Relaxed crystal structures

Ag2SiTe2Se (Cmc21), relaxed in HSEsol:
{"group": "Cmc2_1", "cell": {"a": 13.004, "b": 7.419, "c": 6.821}, "sites": [["Ag", "8b", 0.1503, 0.1628, 0], ["Si", "4a", 0, 0.3542, 0.4913], ["Te", "8b", 0.1578, 0.1948, 0.3983], ["Se", "4a", 0, 0.3597, 0.8469]]}

AgSi2P3 (Cmc21), relaxed in HSEsol:
{"group": "Cmc2_1", "cell": {"a": 11.245, "b": 6.545, "c": 6.199}, "sites": [["Si", "8b", 0.1654, 0.1622, 0], ["Ag", "4a", 0, 0.323, 0.509], ["P", "8b", 0.1798, 0.1569, 0.3681], ["P", "4a", 0, 0.3121, 0.9016]]}

AuSi2P3 (Cmc21), relaxed in HSEsol:
{"group": "Cmc2_1", "cell": {"a": 11.14, "b": 6.476, "c": 6.202}, "sites": [["Si", "8b", 0.1649, 0.168, 0], ["Au", "4a", 0, 0.3077, 0.521], ["P", "8b", 0.1765, 0.1547, 0.3682], ["P", "4a", 0, 0.3298, 0.9037]]}

CuSi2P3 (Cmc21), relaxed in HSEsol:
{"group": "Cmc2_1", "cell": {"a": 10.954, "b": 6.36, "c": 6.068}, "sites": [["Si", "8b", 0.1635, 0.1676, 0], ["Cu", "4a", 0, 0.3276, 0.5118], ["P", "8b", 0.168, 0.166, 0.3766], ["P", "4a", 0, 0.3342, 0.8833]]}

AuSi2AsP2 (Cmc21), relaxed in HSEsol:
{"group": "Cmc2_1", "cell": {"a": 11.353, "b": 6.588, "c": 6.259}, "sites": [["Si", "8b", 0.169, 0.1646, 0], ["Au", "4a", 0, 0.2856, 0.5074], ["P", "8b", 0.1784, 0.1528, 0.3668], ["As", "4a", 0, 0.3341, 0.9011]]}

AgSi2As3 (Cmc21), relaxed in HSEsol:
{"group": "Cmc2_1", "cell": {"a": 11.769, "b": 6.838, "c": 6.469}, "sites": [["Si", "8b", 0.1661, 0.1602, 0], ["Ag", "4a", 0, 0.3273, 0.512], ["As", "8b", 0.1774, 0.1612, 0.3699], ["As", "4a", 0, 0.3119, 0.902]]}

AuSi2As2P (Cmc21), relaxed in HSEsol:
{"group": "Cmc2_1", "cell": {"a": 11.444, "b": 6.679, "c": 6.418}, "sites": [["Si", "8b", 0.1615, 0.1707, 0], ["Au", "4a", 0, 0.3313, 0.5403], ["As", "8b", 0.1725, 0.1593, 0.3722], ["P", "4a", 0, 0.3281, 0.9082]]}

ZnSi3P2 (Cmc21), relaxed in HSEsol:
{"group": "Cmc2_1", "cell": {"a": 11.333, "b": 6.512, "c": 6.21}, "sites": [["Si", "8b", 0.1665, 0.1621, 0], ["Zn", "4a", 0, 0.3282, 0.4999], ["P", "8b", 0.1747, 0.1629, 0.3717], ["Si", "4a", 0, 0.3241, 0.88]]}

ZnSi3P2 (I-4m2), relaxed in HSEsol:
{"group": "I-4m2", "cell": {"a": 3.756, "c": 16.262}, "sites": [["Zn", "2a", 0, 0, 0], ["P", "4f", 0, 0.5, 0.0852], ["Si", "4e", 0, 0, 0.3342], ["Si", "2d", 0, 0.5, 0.75]]}

AuSi2P3 (Cc), relaxed in HSEsol:
{"group": "Cc", "cell": {"a": 6.471, "b": 11.296, "c": 6.479, "beta": 108.82}, "sites": [["Au", "4a", 0, 0.0935, 0], ["Si", "4a", 0.0086, 0.2503, 0.5026], ["Si", "4a", 0.4844, 0.0805, 0.501], ["P", "4a", 0.1271, 0.0883, 0.3894], ["P", "4a", 0.1346, 0.2655, 0.8757], ["P", "4a", 0.1117, 0.4177, 0.3726]]}

AuSi2P3 (P3m1), relaxed in HSEsol:
{"group": "P3m1", "cell": {"a": 3.538, "c": 10.18}, "sites": [["Au", "1a", 0, 0, 0], ["P", "1a", 0, 0, 0.2271], ["Si", "1b", "1/3", "2/3", 0.3243], ["P", "1b", "1/3", "2/3", 0.538], ["Si", "1c", "2/3", "1/3", 0.6612], ["P", "1a", 0, 0, 0.7736]]}

AuSi2P3 (Imm2), relaxed in HSEsol:
{"group": "Imm2", "cell": {"a": 11.172, "b": 3.698, "c": 5.437}, "sites": [["Au", "2a", 0, 0, 0], ["Si", "4c", 0.3353, 0, 0.0061], ["P", "2b", 0, 0.5, 0.2887], ["P", "4c", 0.3246, 0.5, 0.252]]}
